Relaxed surfaces of UHf2C3 (P-3m1)

Miller indices refer to the conventional cell with roughly a = 3.3 Å, c = 8.4 Å. A slab's termination, or an adsorbate's site, needn't be the most stable one. Unless it was free, the lattice is the bulk crystal's, which may come from another functional.

A (01-12) slab (30 C, 20 Hf and 10 U atoms), relaxed in r2SCAN:
60
Lattice="3.3446 0 0 0 20.319 0 0 0 25.0467" pbc="T T F"
U 0 10.109 7.648
U 0 20.268 7.648
C 1.672 5.1 7.819
C 1.672 8.431 7.817
C 1.672 15.26 7.819
C 1.672 18.59 7.817
C 1.672 1.71 7.853
Hf 0 3.525 7.89
C 1.672 11.87 7.853
Hf 0 13.684 7.89
Hf 0 6.717 7.956
Hf 0 16.876 7.956
C 0 3.472 10.065
C 0 6.779 10.145
C 0 10.089 10.099
C 0 13.631 10.065
C 0 16.938 10.145
C 0 20.248 10.099
U 1.672 1.672 10.185
Hf 1.672 5.149 10.163
Hf 1.672 8.392 10.194
U 1.672 11.831 10.185
Hf 1.672 15.308 10.163
Hf 1.672 18.552 10.194
U 0 3.303 12.523
C 1.672 5.112 12.466
Hf 0 6.777 12.478
C 1.672 8.383 12.523
U 0 13.463 12.523
C 1.672 15.272 12.466
Hf 0 16.937 12.478
C 1.672 18.542 12.523
C 1.672 1.494 12.581
Hf 0 9.989 12.569
C 1.672 11.654 12.581
Hf 0 20.148 12.569
Hf 1.672 1.457 14.884
U 1.672 4.935 14.862
C 0 6.677 14.948
Hf 1.672 8.373 14.853
C 0 9.987 14.902
Hf 1.672 11.617 14.884
U 1.672 15.094 14.862
C 0 16.837 14.948
Hf 1.672 18.533 14.853
C 0 20.146 14.902
C 0 3.135 14.982
C 0 13.294 14.982
Hf 0 10.049 17.091
Hf 0 20.208 17.091
C 1.672 1.506 17.228
Hf 0 3.082 17.156
C 1.672 4.896 17.194
C 1.672 8.335 17.23
C 1.672 11.666 17.228
Hf 0 13.241 17.156
C 1.672 15.056 17.194
C 1.672 18.495 17.23
U 0 6.657 17.399
U 0 16.817 17.399

A (01-13) slab (36 C, 24 Hf and 12 U atoms), relaxed in r2SCAN:
72
Lattice="3.3446 0 0 0 24.0968 0 0 0 28.2536" pbc="T T F"
U 0 18 8
C 1.672 19.319 7.985
C 1.672 16.493 8.526
Hf 1.672 2.828 8.99
Hf 0 14.873 9.03
C 0 1.4 9.128
C 1.672 13.305 9.205
Hf 0 11.793 9.6
Hf 1.672 23.867 9.568
C 1.672 10.05 9.927
C 0 22.269 9.936
U 0 8.309 10.036
U 1.672 20.415 9.966
C 0 18.673 10.371
C 1.672 6.724 10.533
Hf 0 5.083 10.924
Hf 1.672 17.043 10.869
C 1.672 3.486 11.05
C 0 15.451 11.14
Hf 0 1.85 11.467
Hf 1.672 13.853 11.506
C 1.672 0.218 11.675
C 0 12.201 11.734
U 1.672 10.48 12.214
U 0 22.56 12.177
C 1.672 20.811 12.445
C 0 8.749 12.451
Hf 0 19.136 12.821
Hf 1.672 7.104 12.86
C 0 5.503 13.103
C 1.672 17.555 13.117
Hf 1.672 3.884 13.402
Hf 0 15.939 13.42
C 0 2.282 13.687
C 1.672 14.316 13.729
U 1.672 0.492 14.091
U 0 12.527 14.163
C 0 22.8 14.525
C 1.672 10.737 14.566
Hf 1.672 21.177 14.834
Hf 0 9.134 14.851
C 1.672 7.516 15.15
C 0 19.561 15.137
Hf 0 5.915 15.393
Hf 1.672 17.979 15.433
C 1.672 4.27 15.802
C 0 16.304 15.809
U 0 2.539 16.04
U 1.672 14.555 16.077
C 1.672 0.818 16.52
C 0 12.801 16.579
Hf 0 23.263 16.748
Hf 1.672 11.169 16.787
C 1.672 21.665 17.114
C 0 9.532 17.204
Hf 1.672 7.935 17.329
Hf 0 20.072 17.385
C 0 6.295 17.72
C 1.672 18.443 17.883
U 1.672 4.71 18.217
C 0 2.969 18.326
C 1.672 14.846 18.318
U 0 16.7 18.288
Hf 1.672 1.226 18.654
Hf 0 13.249 18.686
C 0 23.81 19.049
C 1.672 11.618 19.126
Hf 1.672 22.243 19.224
Hf 0 10.19 19.263
C 0 20.623 19.728
C 0 17.797 20.268
U 1.672 19.116 20.253
